Relaxed structures: Fm-3m Ag(100) on Fm-3m LaS(100)

2 cells of Ag(100) on 1 of LaS(100), with [010] along [011]; the film is strained by +1.6% and +1.6% in the plane and −2.2% along its normal. The learned potential PET-MAD placed the film on the substrate, for up to three pairs of terminations. DFT then relaxed up to 6 Å on each side of the interface, with the rest of the substrate held and the rest of the film rigid, and the same atoms of each slab alone.

The interface (12 Ag, 4 La and 4 S atoms), relaxed in r2SCAN+rVV10:
20
Lattice="4.1477 0 0 0 4.1477 0 0 0 35.84" pbc="T T F"
S 4.146 0.006 7.019
La 2.072 2.08 7.266
La 0 0.004 10.063
S 2.072 2.078 10.072
La 2.073 2.074 12.942
S 4.147 0 13.114
S 2.074 2.07 15.78
La 0 4.143 16.188
Ag 0 2.059 18.891
Ag 2.074 4.133 18.891
Ag 2.074 2.058 20.883
Ag 0 4.132 20.866
Ag 0.001 2.058 22.848
Ag 2.074 4.131 22.848
Ag 2.075 2.057 24.826
Ag 0.001 4.131 24.826
Ag 4.145 2.056 26.832
Ag 2.071 4.13 26.832
Ag 2.07 2.057 28.79
Ag 4.144 4.131 28.79

The slab of Fm-3m LaS(100) alone (4 La and 4 S atoms), relaxed in r2SCAN+rVV10:
8
Lattice="4.1477 0 0 0 4.1477 0 0 0 22.4" pbc="T T F"
S 4.146 0.006 6.694
La 2.072 2.08 6.941
La 0 0.004 9.738
S 2.072 2.078 9.747
S 0 0.002 12.642
La 2.074 2.076 12.65
La 4.147 0.001 15.433
S 2.073 2.075 15.696

The strained slab of Fm-3m Ag(100) alone (12 Ag atoms), relaxed in r2SCAN+rVV10:
12
Lattice="4.1477 0 0 0 4.1477 0 0 0 23.04" pbc="T T F"
Ag 0.001 2.053 6.576
Ag 2.075 4.127 6.576
Ag 2.075 2.053 8.541
Ag 0.001 4.127 8.541
Ag 0.002 2.053 10.517
Ag 2.076 4.126 10.517
Ag 2.077 2.052 12.518
Ag 0.003 4.126 12.518
Ag 4.147 2.051 14.525
Ag 2.073 4.125 14.525
Ag 2.072 2.053 16.483
Ag 4.146 4.127 16.483
